Relaxed surfaces of MgPd (Pm-3m)

Miller indices refer to the conventional cell with roughly a = 3.1 Å. A slab's termination, or an adsorbate's site, needn't be the most stable one. Unless it was free, the lattice is the bulk crystal's, which may come from another functional.

A (110) slab (4 Mg and 4 Pd atoms), relaxed in RPBE:
8
Lattice="3.2233 0 0 0 4.5585 0 0 0 21.1577" pbc="T T F"
Mg 0 0 7.082
Pd 1.612 2.279 7.316
Pd 1.612 0 9.397
Mg 0 2.279 9.489
Mg 0 0 11.669
Pd 1.612 2.279 11.761
Pd 1.612 0 13.841
Mg 0 2.279 14.076

A (110) slab with H added as an adsorbate (1 H, 8 Mg and 8 Pd atoms), relaxed in RPBE with the first 8 atoms held:
17
Lattice="3.2233 4.5585 0 -3.2233 4.5585 0 0 0 21.1577" pbc="T T F"
Mg 0 0 5.832
Mg 0 4.558 5.832
Pd -1.612 2.279 6.066
Pd 1.612 2.279 6.066
Pd -1.612 4.558 8.147
Pd 1.612 4.558 8.147
Mg 0 2.279 8.239
Mg 0 6.838 8.239
Mg 0 0 10.44
Mg 0 4.558 10.421
Pd -1.612 2.279 10.495
Pd 1.612 2.279 10.495
Pd -1.58 4.558 12.661
Pd 1.58 4.558 12.661
Mg 0 2.258 12.817
Mg 0 6.859 12.817
H 0 4.558 13.547

A (110) slab with H added as an adsorbate (1 H, 8 Mg and 8 Pd atoms), relaxed in RPBE with the first 8 atoms held:
17
Lattice="3.2233 4.5585 0 -3.2233 4.5585 0 0 0 21.1577" pbc="T T F"
Mg 0 0 5.832
Mg 0 4.558 5.832
Pd -1.612 2.279 6.066
Pd 1.612 2.279 6.066
Pd -1.612 4.558 8.147
Pd 1.612 4.558 8.147
Mg 0 2.279 8.239
Mg 0 6.838 8.239
Mg -0.008 4.525 10.413
Mg 0.008 9.083 10.413
Pd -1.612 6.804 10.481
Pd 1.612 6.815 10.579
Pd 1.612 4.405 12.542
Pd -1.612 4.34 12.642
Mg 0.039 2.084 12.859
Mg -0.039 6.642 12.859
H -1.612 5.522 13.882

A (110) slab with CO added as an adsorbate (1 C, 8 Mg, 1 O and 8 Pd atoms), relaxed in RPBE with the first 8 atoms held:
18
Lattice="3.2233 4.5585 0 -3.2233 4.5585 0 0 0 21.1577" pbc="T T F"
Mg 0 0 5.832
Mg 0 4.558 5.832
Pd -1.612 2.279 6.066
Pd 1.612 2.279 6.066
Pd -1.612 4.558 8.147
Pd 1.612 4.558 8.147
Mg 0 2.279 8.239
Mg 0 6.838 8.239
Mg -3.214 4.558 10.416
Mg -0.009 4.558 10.416
Pd -1.612 2.301 10.517
Pd -1.612 6.816 10.517
Pd 1.612 4.557 12.552
Mg 0 2.278 12.76
Pd -1.612 4.557 12.793
Mg 0 6.836 12.76
C -1.612 4.561 14.722
O -1.612 4.561 15.883

A (110) slab with CO added as an adsorbate (1 C, 8 Mg, 1 O and 8 Pd atoms), relaxed in RPBE with the first 8 atoms held:
18
Lattice="3.2233 4.5585 0 -3.2233 4.5585 0 0 0 21.1577" pbc="T T F"
Mg 0 0 5.832
Mg 0 4.558 5.832
Pd -1.612 2.279 6.066
Pd 1.612 2.279 6.066
Pd -1.612 4.558 8.147
Pd 1.612 4.558 8.147
Mg 0 2.279 8.239
Mg 0 6.838 8.239
Mg 0 4.566 10.367
Mg 0 0.006 10.456
Pd -1.612 2.286 10.517
Pd 1.611 2.286 10.517
Pd -1.402 4.57 12.697
Pd 1.4 4.57 12.697
Mg -0.001 2.094 12.773
Mg -0.001 7.046 12.771
C -0.001 4.574 14.252
O -0.001 4.576 15.432
